Relaxed point defects in Pt2Ge5 (C2/c)

Each is one defect in a periodic cell, named by the atoms that it adds and removes. Nearby atoms may have rearranged, and its site needn't be the most stable one. Unless it was free, the lattice is the bulk crystal's, which may come from another functional.

One interstitial F atom (FGe50Pt20), relaxed in r2SCAN with the lattice free:
71
Lattice="8.6436 3.1527 -5.9612 6.7085 -9.4221 0.0107 3.8604 -6.2638 -11.8964" pbc="T T T"
Ge 12.06 -3.383 -16.39
Ge 14.64 -10.172 -16.246
Pt 16.904 -11 -15.499
Ge 12.626 -6.676 -15.547
Ge 10.183 -5.514 -14.655
F 13.516 -7.798 -14.29
Pt 12.972 -4.599 -14.269
Pt 12.946 -10.993 -14.19
Ge 15.253 -11.793 -13.508
Ge 8.514 -8.613 -13.505
Ge 11.082 -9.094 -13.392
Ge 11.122 -2.826 -13.402
Ge 6.949 -5.486 -13.253
Ge 13.773 -8.99 -12.786
Pt 9.262 -10.929 -12.529
Pt 9.211 -4.687 -12.501
Pt 16.035 -7.84 -12.442
Ge 11.814 -11.82 -12.064
Ge 11.868 -5.544 -12.145
Ge 9.336 -13.293 -11.696
Ge 9.356 -7.04 -11.673
Ge 9.481 -0.811 -11.673
Pt 5.281 -4.743 -11.258
Pt 11.978 -7.885 -11.243
Ge 7.534 -10.21 -10.498
Ge 14.244 -7.046 -10.499
Ge 7.542 -3.947 -10.525
Ge 10.101 -9.706 -10.396
Ge 10.141 -3.474 -10.415
Ge 6.018 -7.058 -10.295
Ge 12.722 -3.932 -10.328
Ge 12.686 -10.258 -10.234
Pt 8.276 -1.626 -9.562
Pt 8.259 -7.896 -9.533
Ge 10.915 -0.739 -9.155
Ge 10.891 -7.017 -9.108
Ge 4.146 -3.893 -9.115
Ge 8.371 -11.797 -8.69
Ge 15.105 -8.68 -8.726
Ge 8.407 -5.535 -8.717
Pt 10.999 -10.953 -8.289
Pt 11.013 -4.659 -8.288
Ge 13.276 -5.482 -7.57
Ge 6.563 -2.433 -7.643
Ge 6.549 -8.667 -7.502
Ge 9.128 -9.114 -7.401
Ge 9.166 -2.826 -7.444
Ge 11.783 -2.336 -7.361
Ge 11.71 -8.619 -7.302
Ge 5.061 -5.47 -7.312
Pt 13.997 -7.814 -6.575
Pt 7.323 -4.677 -6.564
Ge 9.95 0.781 -6.218
Ge 9.925 -5.516 -6.131
Ge 3.24 -2.381 -6.137
Ge 7.222 -0.767 -5.882
Ge 7.449 -7.041 -5.743
Pt 10.131 -1.58 -5.45
Pt 10.064 -7.879 -5.315
Pt 3.405 -4.748 -5.337
Ge 12.322 -7.052 -4.579
Ge 5.642 -3.937 -4.574
Ge 8.181 -9.719 -4.411
Ge 8.235 -3.421 -4.436
Ge 4.058 -0.775 -4.35
Pt 6.334 -7.895 -3.586
Pt 6.319 -1.601 -3.624
Ge 8.965 -7.057 -3.167
Ge 6.499 -5.533 -2.779
Pt 2.403 -1.53 -2.365
Ge 7.216 -9.117 -1.461
